Relaxed structures: Fm-3m SrCl2(111) on P63/mmc BaAgSb(0001)

2 cells of SrCl2(111) on 2 of BaAgSb(0001), with [10-1] along [2-1-10]; the film is strained by −1.6% and −1.6% in the plane and +2.2% along its normal. The learned potential PET-MAD placed the film on the substrate, for up to three pairs of terminations. DFT then relaxed up to 6 Å on each side of the interface, with the rest of the substrate held and the rest of the film rigid, and the same atoms of each slab alone.

The interface (10 Ag, 10 Ba, 20 Cl, 10 Sb and 10 Sr atoms), relaxed in r2SCAN+rVV10:
60
Lattice="-2.422 4.1951 0 -7.2661 -4.1951 0 0 0 56" pbc="T T F"
Ba -0.118 -0.065 6.56
Sb -7.265 -1.396 8.346
Ag -4.78 -2.76 8.386
Sb -2.412 -1.391 8.586
Ag -2.467 1.372 8.627
Ba -7.244 -4.181 10.806
Ba -4.873 -0.014 10.752
Sb -4.844 -2.797 13.093
Ag -7.266 -1.398 13.093
Ag -2.422 -1.398 13.093
Sb -2.422 1.398 13.093
Ba -4.844 0 15.395
Ba 0 0 15.395
Ag -4.844 -2.797 17.697
Sb -7.266 -1.398 17.697
Sb -2.422 -1.398 17.697
Ag -2.422 1.398 17.697
Ba -4.844 0 19.999
Ba 0 0 19.999
Sb -4.844 -2.797 22.301
Ag -7.266 -1.398 22.301
Ag -2.422 -1.398 22.301
Sb -2.422 1.398 22.301
Ba -4.859 -0.01 24.575
Ba -9.673 0.007 24.671
Ag -7.329 1.359 26.83
Sb -4.822 2.806 26.85
Ag -2.389 1.415 26.882
Sb -7.314 -1.429 27.169
Ba -4.793 0.025 28.718
Cl -7.144 1.462 30.542
Cl -2.669 1.249 30.73
Sr -7.452 -1.513 31.263
Sr -4.885 2.766 31.939
Cl -9.67 0.003 32.619
Cl -5.048 -0.124 32.767
Cl -7.412 -1.489 34.767
Cl -4.923 2.744 34.807
Sr -4.952 -0.069 35.803
Sr -2.53 4.126 35.803
Cl -7.375 1.328 36.851
Cl -2.531 1.328 36.851
Cl -4.952 -0.069 38.863
Cl -2.53 4.126 38.863
Sr -7.374 1.329 39.912
Sr -2.53 1.329 39.912
Cl -7.375 -1.468 40.96
Cl -4.953 2.727 40.96
Cl -7.374 1.329 42.972
Cl -2.529 1.329 42.972
Sr -7.374 -1.467 44.021
Sr -4.952 2.728 44.021
Cl -4.955 -0.071 45.064
Cl -2.533 4.124 45.064
Cl -7.368 -1.464 47.06
Cl -4.946 2.731 47.06
Sr -4.948 -0.069 48.104
Sr -2.526 4.126 48.104
Cl -7.366 1.332 49.256
Cl -2.522 1.332 49.256

The strained slab of Fm-3m SrCl2(111) alone (20 Cl and 10 Sr atoms), relaxed in r2SCAN+rVV10:
30
Lattice="-2.422 4.1951 0 -7.2661 -4.1951 0 0 0 32" pbc="T T F"
Cl -7.387 1.313 6.657
Cl -2.543 1.313 6.657
Sr -7.388 -1.484 7.806
Sr -4.966 2.711 7.806
Cl -4.966 -0.086 8.851
Cl -2.544 4.109 8.851
Cl -7.386 -1.483 10.847
Cl -4.964 2.712 10.847
Sr -4.964 -0.085 11.889
Sr -2.542 4.11 11.889
Cl -7.387 1.312 12.938
Cl -2.543 1.312 12.938
Cl -4.963 -0.085 14.95
Cl -2.541 4.11 14.95
Sr -7.386 1.313 15.998
Sr -2.542 1.313 15.998
Cl -7.387 -1.484 17.047
Cl -4.965 2.711 17.047
Cl -7.385 1.313 19.059
Cl -2.541 1.313 19.059
Sr -7.386 -1.483 20.107
Sr -4.964 2.712 20.107
Cl -4.966 -0.087 21.151
Cl -2.544 4.108 21.151
Cl -7.379 -1.48 23.146
Cl -4.957 2.715 23.146
Sr -4.96 -0.085 24.191
Sr -2.538 4.11 24.191
Cl -7.378 1.316 25.343
Cl -2.534 1.316 25.343
